Relaxed surfaces of V2Ti3Os3 (R-3m)

Miller indices refer to the conventional cell with roughly a = 8.6 Å, c = 5.2 Å. A slab's termination, or an adsorbate's site, needn't be the most stable one. Unless it was free, the lattice is the bulk crystal's, which may come from another functional.

A (11-20) slab (18 Os, 18 Ti and 12 V atoms, net moment 1.4 μB), relaxed in r2SCAN with the first 16 atoms held:
48
Lattice="6.1275 0 0 0.0424 8.6505 0 0 0 25.5507" pbc="T T F"
Ti 0 0 11.69
V 3.064 0 11.69
V 1.542 2.163 11.69
Os 4.606 2.163 11.69
V 0.021 4.325 11.69
Ti 3.085 4.325 11.69
Os 1.564 6.488 11.69
V 4.627 6.488 11.69
Os 1.532 0 13.86
Os 4.596 0 13.86
Ti 0.011 2.163 13.86
Ti 3.074 2.163 13.86
Os 1.553 4.325 13.86
Os 4.617 4.325 13.86
Ti 0.032 6.488 13.86
Ti 3.096 6.488 13.86
Ti 3.091 0.004 7.313
V 4.606 2.163 7.324
Ti 6.121 4.321 7.313
V 1.564 6.488 7.327
V 6.121 0.035 7.435
V 3.091 4.291 7.435
Os 1.542 2.163 7.452
Os 4.627 6.488 7.469
Os 4.588 0.029 9.51
Ti 0.024 2.171 9.51
Ti 3.061 2.154 9.51
Os 1.547 4.349 9.509
Os 4.625 4.296 9.51
Ti 3.103 6.494 9.5
Ti 6.152 6.482 9.5
Os 1.58 8.627 9.509
Ti 3.063 0 16.044
Os 1.542 2.163 16.037
Ti 0.022 4.325 16.044
Os 4.627 6.488 16.036
V 0 0 16.074
V 4.606 2.163 16.057
V 3.085 4.325 16.074
V 1.564 6.488 16.056
Os 4.632 0.036 18.026
Os 4.58 4.289 18.026
Os 1.59 4.362 18.027
Os 1.538 8.614 18.027
Ti 3.058 2.144 18.296
Ti 0.026 2.181 18.296
Ti 3.111 6.507 18.297
Ti 6.143 6.469 18.297

A (10-11) slab (18 Os, 18 Ti and 12 V atoms), relaxed in r2SCAN with the first 16 atoms held:
48
Lattice="6.1275 0 0 0 8.6806 0 0 0 25.5132" pbc="T T F"
V 0.042 0 11.675
Ti 3.106 0 11.675
Os 1.574 2.17 11.675
Os 4.638 2.17 11.675
Ti 0.042 4.34 11.675
V 3.106 4.34 11.675
Os 1.574 6.51 11.675
Os 4.638 6.51 11.675
Os 1.585 0 13.838
V 4.649 0 13.838
Ti 0.053 2.17 13.838
Ti 3.117 2.17 13.838
V 1.585 4.34 13.838
Os 4.649 4.34 13.838
Ti 0.053 6.51 13.838
Ti 3.117 6.51 13.838
Ti 6.111 0 7.237
Ti 3.047 4.34 7.237
V 3.056 0 7.405
V 6.12 4.34 7.405
Os 1.562 2.112 7.483
Os 4.625 2.229 7.483
Os 4.625 6.452 7.483
Os 1.562 6.569 7.483
V 1.564 0 9.499
Os 4.637 0 9.509
Ti 0.039 2.155 9.489
Ti 3.103 2.186 9.489
Os 1.573 4.34 9.509
V 4.628 4.34 9.499
Ti 0.039 6.526 9.489
Ti 3.103 6.495 9.489
Ti 0.054 0 16.004
V 3.141 0 16.014
Os 1.595 2.135 16.02
Os 4.659 2.206 16.02
V 0.078 4.34 16.014
Ti 3.117 4.34 16.004
Os 1.595 6.546 16.02
Os 4.659 6.475 16.02
Os 4.58 0 18
Os 1.516 4.34 18
V 1.641 0 18.113
V 4.705 4.34 18.113
Ti 0.052 2.14 18.202
Ti 3.116 2.2 18.202
Ti 0.052 6.54 18.202
Ti 3.116 6.48 18.202

A (10-10) slab (30 Os, 30 Ti and 20 V atoms), relaxed in r2SCAN with the first 32 atoms held:
80
Lattice="8.6806 0 0 0 10.5764 0 0 0 25.9764" pbc="T T F"
Os 0 0.881 11.109
V 4.34 0.881 11.109
Ti 0 3.525 11.109
V 4.34 3.525 11.109
Os 0 6.17 11.109
V 4.34 6.17 11.109
Ti 0 8.814 11.109
V 4.34 8.814 11.109
Ti 2.17 1.763 12.362
Ti 6.51 1.763 12.362
Os 2.17 4.407 12.362
Os 6.51 4.407 12.362
Ti 2.17 7.051 12.362
Ti 6.51 7.051 12.362
Os 2.17 9.695 12.362
Os 6.51 9.695 12.362
V 0 0 13.615
Ti 4.34 0 13.615
V 0 2.644 13.615
Os 4.34 2.644 13.615
V 0 5.288 13.615
Ti 4.34 5.288 13.615
V 0 7.932 13.615
Os 4.34 7.932 13.615
Os 2.17 0.881 14.868
Os 6.51 0.881 14.868
Ti 2.17 3.525 14.868
Ti 6.51 3.525 14.868
Os 2.17 6.17 14.868
Os 6.51 6.17 14.868
Ti 2.17 8.814 14.868
Ti 6.51 8.814 14.868
Ti 2.247 3.421 7.383
Ti 6.433 3.421 7.383
Ti 2.247 8.71 7.383
Ti 6.433 8.71 7.383
Os 2.054 0.852 7.581
Os 6.627 0.852 7.581
Os 2.054 6.14 7.581
Os 6.627 6.14 7.581
Ti 4.34 1.678 8.519
V 0 4.388 8.494
Ti 4.34 6.966 8.519
V 0 9.676 8.494
V 0 1.782 8.57
Os 4.34 4.322 8.64
V 0 7.07 8.57
Os 4.34 9.611 8.64
Ti 2.165 0.008 9.843
Ti 6.516 0.008 9.843
Ti 2.165 5.296 9.843
Ti 6.516 5.296 9.843
Os 2.179 2.67 9.866
Os 6.501 2.67 9.866
Os 2.179 7.958 9.866
Os 6.501 7.958 9.866
V 4.34 1.738 16.145
Ti 0 1.777 16.129
Os 0 4.444 16.091
V 4.34 4.38 16.138
V 4.34 7.026 16.145
Ti 0 7.065 16.129
Os 0 9.732 16.091
V 4.34 9.668 16.138
Os 2.16 2.681 17.363
Os 6.521 2.681 17.363
Ti 2.163 5.286 17.42
Ti 6.518 5.286 17.42
Os 2.16 7.969 17.363
Os 6.521 7.969 17.363
Ti 2.163 10.575 17.42
Ti 6.518 10.575 17.42
Os 4.34 0.906 18.338
Os 4.34 6.194 18.338
V 0 3.654 18.442
V 0 8.942 18.442
V 0 1.029 18.63
Ti 4.34 3.531 18.608
V 0 6.317 18.63
Ti 4.34 8.819 18.608

A (21-31) slab (30 Os, 30 Ti and 20 V atoms), relaxed in r2SCAN with the first 32 atoms held:
80
Lattice="8.6506 0 0 0.03 10.6254 0 0 0 25.9633" pbc="T T F"
V 2.2 0.871 11.104
Os 6.525 0.871 11.104
Ti 2.208 3.527 11.104
Ti 6.533 3.527 11.104
V 2.215 6.184 11.104
Os 6.54 6.184 11.104
Ti 2.223 8.84 11.104
Ti 6.548 8.84 11.104
V 0.045 1.754 12.356
Ti 4.37 1.754 12.356
Os 0.053 4.411 12.356
Os 4.378 4.411 12.356
V 0.06 7.067 12.356
Ti 4.385 7.067 12.356
Os 0.068 9.724 12.356
Os 4.393 9.724 12.356
Os 2.215 2.638 13.607
V 6.54 2.638 13.607
Ti 2.223 5.294 13.607
Ti 6.548 5.294 13.607
Os 2.23 7.951 13.607
V 6.555 7.951 13.607
Ti 2.238 10.607 13.607
Ti 6.563 10.607 13.607
Os 0.053 0.865 14.859
Os 4.378 0.865 14.859
Ti 0.06 3.521 14.859
V 4.385 3.521 14.859
Os 0.068 6.178 14.859
Os 4.393 6.178 14.859
Ti 0.075 8.834 14.859
V 4.4 8.834 14.859
Ti 4.242 3.424 7.373
Ti 4.257 8.737 7.373
V 0.093 3.422 7.486
V 0.108 8.735 7.486
Os 4.379 0.749 7.623
Os 0.014 0.799 7.553
Os 0.029 6.112 7.553
Os 4.394 6.061 7.623
Ti 2.189 1.692 8.544
Ti 6.54 1.768 8.544
V 6.522 4.427 8.509
Ti 2.204 7.005 8.544
Ti 6.555 7.081 8.544
V 6.537 9.74 8.509
Os 2.2 4.338 8.622
Os 2.215 9.651 8.622
Os 4.372 2.68 9.844
Ti 0.043 5.302 9.842
V 4.379 5.309 9.829
Os 4.387 7.993 9.844
Ti 0.058 10.615 9.842
V 4.394 10.622 9.829
Os 0.031 2.645 9.878
Os 0.046 7.958 9.878
Ti 2.225 1.755 16.125
Ti 6.552 1.751 16.11
V 2.248 4.392 16.124
Os 6.534 4.417 16.119
Ti 2.24 7.068 16.125
Ti 6.567 7.064 16.11
V 2.263 9.705 16.124
Os 6.549 9.73 16.119
V 0.114 5.231 17.342
V 0.129 10.544 17.342
Ti 4.356 0.009 17.423
Os 0.052 2.7 17.375
Os 4.402 2.695 17.351
Ti 4.371 5.321 17.423
Os 0.067 8.013 17.375
Os 4.417 8.008 17.351
Os 2.092 0.787 18.35
Os 2.107 6.1 18.35
V 6.725 0.931 18.524
Ti 6.565 3.608 18.53
V 6.74 6.244 18.524
Ti 6.58 8.92 18.53
Ti 2.233 3.525 18.622
Ti 2.248 8.838 18.622

A (01-12) slab (30 Os, 30 Ti and 20 V atoms), relaxed in r2SCAN with the first 32 atoms held:
80
Lattice="8.6806 0 0 0 10.6254 0 0 0 25.9244" pbc="T T F"
Os 2.17 0.865 11.091
Os 6.51 0.865 11.091
Ti 2.17 3.521 11.091
Ti 6.51 3.521 11.091
Os 2.17 6.178 11.091
Os 6.51 6.178 11.091
Ti 2.17 8.834 11.091
Ti 6.51 8.834 11.091
V 0 2.632 12.339
Os 4.34 2.632 12.339
Ti 0 5.288 12.339
V 4.34 5.288 12.339
V 0 7.945 12.339
Os 4.34 7.945 12.339
Ti 0 10.601 12.339
V 4.34 10.601 12.339
Ti 2.17 1.742 13.586
Ti 6.51 1.742 13.586
Os 2.17 4.399 13.586
Os 6.51 4.399 13.586
Ti 2.17 7.055 13.586
Ti 6.51 7.055 13.586
Os 2.17 9.711 13.586
Os 6.51 9.711 13.586
Os 0 0.853 14.833
V 4.34 0.853 14.833
V 0 3.509 14.833
Ti 4.34 3.509 14.833
Os 0 6.166 14.833
V 4.34 6.166 14.833
V 0 8.822 14.833
Ti 4.34 8.822 14.833
Ti 0 3.578 7.418
Ti 0 8.891 7.418
V 0 0.997 7.487
V 4.34 3.577 7.532
V 0 6.309 7.487
V 4.34 8.89 7.532
Os 4.34 0.852 7.572
Os 4.34 6.165 7.572
Os 2.127 2.684 8.596
Os 6.554 2.684 8.596
Ti 2.198 5.311 8.57
Ti 6.483 5.311 8.57
Os 2.127 7.997 8.596
Os 6.554 7.997 8.596
Ti 2.198 10.624 8.57
Ti 6.483 10.624 8.57
Ti 4.34 1.734 9.823
Os 0 4.428 9.826
V 4.34 4.397 9.843
Ti 4.34 7.047 9.823
Os 0 9.74 9.826
V 4.34 9.709 9.843
V 0 1.758 9.864
V 0 7.071 9.864
Os 2.129 2.659 16.08
Os 6.552 2.659 16.08
Ti 2.166 5.288 16.092
Ti 6.515 5.288 16.092
Os 2.129 7.971 16.08
Os 6.552 7.971 16.08
Ti 2.166 10.601 16.092
Ti 6.515 10.601 16.092
V 4.34 1.665 17.327
Os 4.34 4.284 17.319
V 4.34 6.978 17.327
Os 4.34 9.597 17.319
Ti 0 1.739 17.423
V 0 4.396 17.424
Ti 0 7.052 17.423
V 0 9.709 17.424
Os 2.264 0.813 18.34
Os 6.416 0.813 18.34
Os 2.264 6.126 18.34
Os 6.416 6.126 18.34
Ti 2.302 3.39 18.566
Ti 6.378 3.39 18.566
Ti 2.302 8.703 18.566
Ti 6.378 8.703 18.566

A (13-41) slab (36 Os, 36 Ti and 24 V atoms), relaxed in r2SCAN with the first 32 atoms held:
96
Lattice="6.1275 0 0 0.0847 19.3566 0 0 0 25.3683" pbc="T T F"
Os 1.574 4.812 11.229
Os 4.638 4.812 11.229
V 0.064 9.651 11.229
Ti 3.127 9.651 11.229
Os 1.617 14.491 11.229
Os 4.68 14.491 11.229
Ti 0.106 19.33 11.229
V 3.17 19.33 11.229
V 1.564 1.906 12.199
Os 4.627 1.906 12.199
Ti 0.053 6.745 12.199
Ti 3.117 6.745 12.199
Os 1.606 11.584 12.199
V 4.67 11.584 12.199
Ti 0.095 16.424 12.199
Ti 3.159 16.424 12.199
V 0.042 3.839 13.169
Ti 3.106 3.839 13.169
Os 1.595 8.678 13.169
Os 4.659 8.678 13.169
Ti 0.085 13.517 13.169
V 3.148 13.517 13.169
Os 1.638 18.356 13.169
Os 4.702 18.356 13.169
Ti 0.032 0.933 14.139
Ti 3.096 0.933 14.139
Os 1.585 5.772 14.139
V 4.649 5.772 14.139
Ti 0.074 10.611 14.139
Ti 3.138 10.611 14.139
V 1.627 15.45 14.139
Os 4.691 15.45 14.139
Ti 3.009 1.906 7.425
Ti 6.115 11.585 7.425
V 6.114 2.045 7.487
V 3.093 11.723 7.487
Os 1.64 6.682 7.627
Os 4.617 6.699 7.605
Os 1.596 16.377 7.605
Os 4.746 16.361 7.627
V 4.55 3.939 8.227
Ti 3.132 8.657 8.222
V 1.528 13.618 8.227
Ti 0.11 18.335 8.222
Os 1.6 3.756 8.341
Ti 0.058 8.608 8.259
Os 4.706 13.434 8.341
Ti 3.164 18.287 8.259
Os 1.565 0.911 9.274
Os 4.586 0.939 9.252
Ti 0.061 5.773 9.294
V 3.084 5.819 9.304
Os 1.565 10.617 9.252
Os 4.671 10.59 9.274
Ti 3.167 15.451 9.294
V 6.19 15.497 9.304
Ti 0.033 2.881 10.243
Ti 3.097 2.887 10.244
V 1.593 7.745 10.243
Ti 0.076 12.565 10.244
Ti 3.139 12.559 10.243
V 4.699 17.424 10.243
Os 4.657 7.742 10.269
Os 1.636 17.42 10.269
Os 1.568 2.874 15.137
Os 4.656 2.866 15.087
Ti 0.064 7.723 15.104
V 3.125 7.718 15.117
Os 1.634 12.544 15.087
Os 4.674 12.553 15.137
V 0.104 17.396 15.117
Ti 3.171 17.401 15.104
Ti 0.059 4.813 16.133
Ti 3.111 4.82 16.099
V 1.623 9.65 16.112
Os 4.677 9.668 16.144
Ti 0.09 14.498 16.099
Ti 3.165 14.491 16.133
Os 1.656 19.347 16.144
V 4.729 19.328 16.112
V 3.179 1.933 16.961
Os 1.607 6.809 16.985
Os 4.656 6.786 16.977
V 0.157 11.611 16.961
Os 1.635 16.464 16.977
Os 4.713 16.488 16.985
Ti 0.01 1.926 17.091
Ti 3.116 11.605 17.091
Os 4.561 3.723 17.815
Os 1.539 13.401 17.815
Ti 3.154 8.48 17.945
Ti 0.078 8.552 17.931
Ti 0.133 18.158 17.945
Ti 3.185 18.231 17.931
V 1.641 4.062 18.054
V 4.747 13.74 18.054

A (12-32) slab (36 Os, 36 Ti and 24 V atoms), relaxed in r2SCAN with the first 32 atoms held:
96
Lattice="6.1275 0 0 -0.0424 19.3969 0 0 0 25.3461" pbc="T T F"
Ti 0.032 2.934 11.221
Ti 3.096 2.934 11.221
Os 1.553 7.783 11.221
Os 4.617 7.783 11.221
Ti 0.011 12.632 11.221
Ti 3.074 12.632 11.221
Os 1.532 17.481 11.221
Os 4.596 17.481 11.221
Ti 0.042 0.027 12.189
V 3.106 0.027 12.189
V 1.564 4.876 12.189
Os 4.627 4.876 12.189
V 0.021 9.725 12.189
Ti 3.085 9.725 12.189
Os 1.542 14.575 12.189
V 4.606 14.575 12.189
Os 1.574 1.969 13.157
Os 4.638 1.969 13.157
Ti 0.032 6.818 13.157
Ti 3.096 6.818 13.157
Os 1.553 11.668 13.157
Os 4.617 11.668 13.157
Ti 0.011 16.517 13.157
Ti 3.074 16.517 13.157
V 0.042 3.912 14.125
Ti 3.106 3.912 14.125
Os 1.564 8.761 14.125
V 4.627 8.761 14.125
Ti 0.021 13.61 14.125
V 3.085 13.61 14.125
V 1.542 18.459 14.125
Os 4.606 18.459 14.125
Ti 0.055 4.819 7.452
Ti 3.065 4.927 7.455
Ti 3.097 14.517 7.452
Ti -0.02 14.625 7.455
Os 1.508 0.069 7.573
Os 4.656 0.066 7.59
Os 1.571 9.764 7.59
Os 4.55 9.767 7.573
Ti 3.067 1.905 8.223
V 4.62 6.817 8.206
Ti -0.018 11.604 8.223
V 1.535 16.516 8.206
V 6.12 1.853 8.313
V 3.036 11.551 8.313
Os 1.561 6.666 8.371
Os 4.604 16.365 8.371
Os 4.611 3.912 9.247
Os 1.526 13.611 9.247
Os 1.558 3.863 9.271
Ti 3.072 8.729 9.275
Ti 0.035 8.753 9.255
Os 4.601 13.562 9.271
Ti -0.013 18.428 9.275
Ti 3.078 18.452 9.255
V 4.635 1.004 10.244
Ti 0.012 5.844 10.244
V 1.55 10.702 10.244
Ti 3.055 15.543 10.244
Os 1.588 0.993 10.28
V 3.066 5.844 10.258
Os 4.631 10.692 10.28
V -0.019 15.542 10.258
Ti 0.058 1.02 15.087
Ti 3.107 1.012 15.092
Os 4.641 5.832 15.09
Os 1.571 5.856 15.139
Ti 0.023 10.71 15.092
Ti 3.1 10.719 15.087
Os 1.556 15.531 15.09
Os 4.613 15.554 15.139
Os 1.548 2.985 16.119
V 4.664 2.962 16.09
Ti 0.066 7.805 16.078
V 3.123 7.815 16.055
V 1.579 12.661 16.09
Os 4.591 12.683 16.119
V 0.038 17.513 16.055
Ti 3.108 17.503 16.078
Os 1.608 0.061 16.964
Os 4.694 0.079 16.963
Os 1.609 9.777 16.963
Os 4.651 9.759 16.964
Ti 3.134 4.92 17.057
Ti -0.001 4.955 17.081
Ti 0.049 14.618 17.057
Ti 3.042 14.654 17.081
V 3.201 1.887 17.801
Os 4.551 6.881 17.755
V 0.116 11.585 17.801
Os 1.466 16.579 17.755
Ti 0.095 1.795 17.941
Ti 3.137 11.493 17.941
V 1.693 7.178 18
V 4.735 16.876 18
